Relaxed surfaces of BaMnAs2O8 (C2/m)

Miller indices refer to the conventional cell with roughly a = 8.3 Å, b = 5.4 Å, c = 7.9 Å, beta = 94.3°. A slab's termination, or an adsorbate's site, needn't be the most stable one. Unless it was free, the lattice is the bulk crystal's, which may come from another functional.

A (11-2) slab (16 As, 8 Ba, 8 Mn and 64 O atoms), relaxed in r2SCAN+U:
96
Lattice="9.7166 0 0 -1.5837 11.5354 0 0 0 27.5966" pbc="T T F"
O 1.687 5.619 8.12
O 6.545 5.619 8.12
O 2.786 1.068 8.315
O 7.644 1.068 8.314
O 0.23 10.023 8.629
O 5.088 10.023 8.629
O -0.35 7.426 8.802
O 4.508 7.426 8.802
As 1.187 6.768 9.183
As 6.045 6.768 9.183
Mn -1.131 9.026 9.334
Mn 3.727 9.026 9.334
As 1.169 11.291 9.319
As 6.027 11.291 9.319
Ba 6.782 3.25 9.392
Ba 1.924 3.25 9.392
O 2.102 8.159 9.483
O 6.96 8.159 9.483
O 2.774 10.671 9.537
O 7.632 10.671 9.537
O 0.899 5.834 10.619
O 5.757 5.834 10.619
O -0.337 2.902 10.823
O 4.521 2.902 10.823
O 2.283 0.231 10.869
O 7.141 0.231 10.869
O -0.576 9.058 11.058
O 4.283 9.058 11.058
O 3.102 6.686 11.719
O 7.96 6.686 11.719
O 2.433 4.124 11.954
O 7.291 4.124 11.954
Ba 3.196 11.455 12.214
Ba 8.054 11.455 12.214
As 4.046 3.621 12.255
As 8.904 3.621 12.255
Mn 1.581 5.797 12.344
Mn 6.44 5.798 12.344
As -0.831 7.929 12.351
As 4.027 7.929 12.351
O 0.735 7.436 12.804
O 5.593 7.436 12.804
O 0.044 4.912 12.908
O 4.902 4.911 12.908
O 3.975 2.388 13.434
O 8.834 2.388 13.434
O 3.447 8.867 13.581
O 8.305 8.867 13.581
O 1.184 10.893 14.015
O 6.043 10.893 14.015
O 2.24 5.835 14.162
O 7.098 5.836 14.162
O 1.313 3.312 14.689
O 6.171 3.312 14.689
O 0.622 0.788 14.793
O 5.48 0.788 14.793
As 2.188 0.295 15.246
As 7.046 0.295 15.246
Mn -0.225 2.426 15.252
Mn 4.634 2.426 15.252
As 2.169 4.603 15.342
As 7.028 4.603 15.342
Ba 1.435 8.305 15.383
Ba 6.294 8.305 15.383
O 3.782 4.1 15.643
O 8.64 4.1 15.643
O 3.114 1.538 15.878
O 7.972 1.538 15.878
O 0.349 10.701 16.539
O 5.207 10.701 16.539
O -0.926 7.993 16.727
O 3.932 7.993 16.728
O 1.694 5.322 16.773
O 6.552 5.322 16.773
O 0.458 2.39 16.978
O 5.316 2.39 16.978
O 4.113 0.065 18.114
O 8.971 0.065 18.114
O 1.858 9.089 18.06
O 6.716 9.089 18.06
Ba -0.567 4.974 18.205
Ba 4.291 4.974 18.205
As 3.462 8.469 18.277
As 8.321 8.469 18.277
Mn 0.904 10.733 18.263
Mn 5.762 10.733 18.263
As 0.17 1.456 18.414
As 5.028 1.456 18.414
O 1.707 0.798 18.795
O 6.565 0.798 18.795
O -0.457 9.737 18.967
O 4.401 9.737 18.967
O 3.429 7.156 19.282
O 8.287 7.156 19.282
O -0.33 2.605 19.476
O 4.528 2.605 19.476

A (101) slab (16 As, 8 Ba, 8 Mn and 64 O atoms), relaxed in r2SCAN+U:
96
Lattice="10.6903 0 0 0 11.7059 0 0 0 26.5106" pbc="T T F"
O 0.016 8.784 8.151
O 5.362 8.784 8.151
O 1.357 1.219 8.263
O 3.998 1.212 8.265
O 6.702 1.219 8.263
O 9.343 1.212 8.265
O -0.001 3.681 8.299
O 5.345 3.681 8.299
As 0.003 2.129 8.833
As 5.348 2.129 8.833
Mn 2.674 0.304 9.174
Mn 8.019 0.304 9.174
Ba 0.004 6.197 9.362
Ba 5.349 6.197 9.362
As 0.003 9.735 9.5
As 5.348 9.735 9.5
O 3.921 10.679 9.749
O 9.266 10.679 9.749
O 1.413 10.7 9.769
O 6.758 10.7 9.769
O 2.68 1.473 10.535
O 8.025 1.473 10.535
O 0.003 1.952 10.539
O 5.348 1.952 10.539
O 2.673 6.526 10.652
O 8.018 6.526 10.652
O 0 8.677 10.829
O 5.346 8.677 10.829
O 1.295 4.277 10.984
O 4.055 4.281 10.984
O 6.64 4.277 10.984
O 9.4 4.281 10.984
As 2.674 5.109 11.554
As 8.019 5.109 11.554
Ba 2.675 9.131 11.816
Ba 8.02 9.131 11.816
Mn 0 3.21 11.885
Mn 5.345 3.21 11.885
As 2.672 1.344 12.233
As 8.017 1.344 12.233
O 1.311 2.188 12.824
O 4.028 2.196 12.823
O 6.657 2.188 12.824
O 9.373 2.197 12.823
O 2.678 11.534 12.868
O 8.023 11.534 12.868
O 2.672 5.138 13.223
O 8.017 5.138 13.223
O 0.001 4.472 13.288
O 5.346 4.472 13.288
O 5.339 9.783 13.643
O 10.685 9.783 13.643
O 1.361 7.422 13.686
O 3.99 7.414 13.687
O 6.706 7.423 13.687
O 9.335 7.414 13.687
As 0.001 8.267 14.278
As 5.345 8.267 14.278
Mn 2.673 6.4 14.625
Mn 8.018 6.4 14.625
Ba 5.343 0.479 14.695
Ba 10.688 0.479 14.695
As 5.344 4.501 14.956
As 10.689 4.501 14.956
O 1.378 5.333 15.527
O 3.963 5.329 15.527
O 6.723 5.333 15.527
O 9.308 5.33 15.527
O 2.672 0.933 15.682
O 8.017 0.933 15.682
O 0 3.084 15.859
O 5.345 3.084 15.859
O 2.67 7.658 15.972
O 8.015 7.658 15.972
O 5.338 8.137 15.976
O 10.683 8.137 15.976
O 1.26 10.616 16.742
O 6.605 10.616 16.742
O 4.097 10.637 16.762
O 9.442 10.637 16.762
As 2.669 11.581 17.011
As 8.014 11.581 17.011
Ba 2.669 3.413 17.149
Ba 8.014 3.413 17.149
Mn 5.344 9.306 17.337
Mn 10.689 9.306 17.337
As 2.67 7.482 17.678
As 8.015 7.482 17.678
O 2.673 5.929 18.212
O 8.018 5.929 18.212
O 1.316 8.391 18.248
O 4.02 8.399 18.245
O 6.661 8.391 18.248
O 9.365 8.399 18.246
O 2.656 0.826 18.359
O 8.001 0.826 18.359

A (001) slab (8 As, 4 Ba, 4 Mn and 32 O atoms), relaxed in r2SCAN+U:
48
Lattice="4.8583 0 0 -1.0225 8.9274 0 0 0 31.2701" pbc="T T F"
Ba 1.921 4.481 8.324
O 1.666 7.008 8.628
O 4.436 3.354 8.804
O 4.04 1.017 10.247
As 1.126 7.109 10.197
As 4.054 2.699 10.317
O -0.438 7.751 10.255
O 2.411 3.204 10.491
O 0.932 5.411 10.543
O 2.048 7.74 11.448
Mn 3.596 8.751 11.621
O 0.032 3.226 11.671
O 1.295 0.838 11.86
Mn 1.572 4.246 11.884
O 3.124 5.263 11.977
O 3.766 0.829 13.035
O -0.663 7.578 13.015
As 2.145 1.341 13.221
O 2.169 3.061 13.244
O 0.736 5.231 13.252
As 4.012 5.899 13.252
O 1.698 0.891 14.76
O 3.463 5.701 14.805
Ba 3.228 8.522 15.54
Ba 1.403 4.13 15.73
O 3.956 2.834 16.511
O 1.168 6.951 16.465
O 3.485 0.664 18.026
As 3.509 2.384 18.049
As 0.619 6.753 18.018
O 3.895 7.421 18.019
O 1.887 2.895 18.235
O 0.436 5.074 18.255
O 1.508 7.389 19.293
O 4.358 2.887 19.41
Mn 3.059 8.406 19.386
O 0.763 0.499 19.599
Mn 1.035 3.9 19.649
O 2.584 4.911 19.822
O 3.699 7.241 20.727
O 3.243 0.521 20.779
As 1.6 1.026 20.953
O 1.614 2.707 21.023
O 0.211 4.901 21.016
As 3.505 5.543 21.073
O 1.217 0.37 22.466
O 2.965 5.644 22.642
Ba 2.71 8.171 22.946

A (112) slab (16 As, 8 Ba, 8 Mn and 64 O atoms, net moment 2 μB), relaxed in r2SCAN+U with the first 40 atoms held:
96
Lattice="9.7166 0 0 0.4614 12.094 0 0 0 27.2195" pbc="T T F"
O 1.901 6.029 11.587
O 6.759 6.029 11.587
O 1.298 8.653 11.615
O 6.157 8.653 11.615
Mn 1.303 4.247 11.902
Mn 6.161 4.247 11.902
Ba 3.963 10.294 11.902
Ba 8.821 10.294 11.902
O 0.706 2.465 12.216
O 5.564 2.465 12.216
O 1.769 11.936 12.188
O 6.627 11.936 12.188
As 1.796 7.409 12.598
As 6.654 7.409 12.598
O 4.613 4.927 12.679
O 9.472 4.927 12.679
O 3.406 7.785 13.048
O 8.264 7.785 13.048
O 2.141 4.14 13.61
O 6.999 4.14 13.61
O 0.933 6.999 13.979
O 5.791 6.999 13.979
As 3.75 4.517 14.061
As 8.609 4.517 14.061
O 4.841 9.46 14.442
O 9.699 9.46 14.442
O 4.239 12.084 14.47
O 9.097 12.084 14.47
Ba 1.584 1.631 14.757
Ba 6.442 1.631 14.757
Mn 4.243 7.678 14.757
Mn 9.102 7.678 14.757
O 4.248 3.273 15.043
O 9.106 3.273 15.043
O 3.646 5.897 15.071
O 8.504 5.897 15.071
O 2.696 8.358 15.534
O 7.554 8.358 15.534
As 4.737 10.84 15.453
As 9.595 10.84 15.453
O 3.741 11.787 7.321
O 9.01 11.774 7.336
O 1.566 9.937 7.495
O 8.952 8.831 8.013
As 9.626 10.343 8.004
As 3.207 10.356 8.032
O 3.977 8.891 8.104
O 3.7 2.559 8.683
O 8.584 2.623 8.657
O 3.265 5.347 8.873
O 8.116 5.399 8.897
Mn 8.474 0.712 9.138
Mn 3.173 0.768 9.132
Ba 0.937 6.746 9.069
Ba 5.763 6.747 9.104
O 3.092 11.036 9.595
O 9.642 10.986 9.583
O 6.441 1.032 9.671
O 1.307 1.313 9.678
As 3.678 3.929 9.681
As 8.54 3.96 9.672
O 5.294 4.326 10.172
O 0.438 4.359 10.188
O 4.024 0.748 10.853
O 8.755 0.905 10.992
O 2.805 3.538 11.073
O 7.655 3.561 11.06
As 0.733 1.076 11.234
As 5.683 1.06 11.158
O 6.378 11.148 15.835
O 1.473 11.206 15.829
O 5.081 7.566 16.463
O 9.945 7.594 16.477
As 6.712 7.913 16.918
O 8.831 10.601 16.95
As 1.869 7.939 16.963
O 4.034 10.61 16.954
O 2.232 0.962 17.341
O 6.827 0.818 17.363
O 9.334 1.862 17.426
Ba 4.763 5.082 17.435
O 7.093 3.452 17.475
Ba 9.404 5.06 17.552
Mn 7.131 11.039 17.565
O 2.32 6.506 17.703
O 7.123 6.516 17.733
Mn 2.324 11.128 17.658
O 6.669 9.257 17.937
O 1.847 9.279 17.999
As 7.7 2.047 18.19
As 1.037 1.515 18.464
O 1.393 2.996 19.073
O 1.283 12.05 19.11
O 6.042 11.431 19.205
O 7.262 11.248 19.518
O 7.869 1.987 19.797
